Relaxed crystal structures

Ba3Mo2O7 (I4/mmm), relaxed in PBEsol:
{"group": "I4/mmm", "cell": {"a": 4.017, "c": 21.169}, "sites": [["Ba", "2a", 0, 0, 0], ["Ba", "4e", 0, 0, 0.1846], ["Mo", "4e", 0, 0, 0.4061], ["O", "2b", 0, 0, 0.5], ["O", "4e", 0, 0, 0.3102], ["O", "8g", 0, 0.5, 0.0944]]}

La3AuO (Pnma), relaxed in r2SCAN:
{"group": "Pnma", "cell": {"a": 7.348, "b": 10.221, "c": 6.798}, "sites": [["La", "4c", 0.0183, 0.25, 0.1136], ["La", "8d", 0.2028, 0.0505, 0.6956], ["Au", "4c", 0.4188, 0.25, 0.9465], ["O", "4a", 0, 0, 0]]}
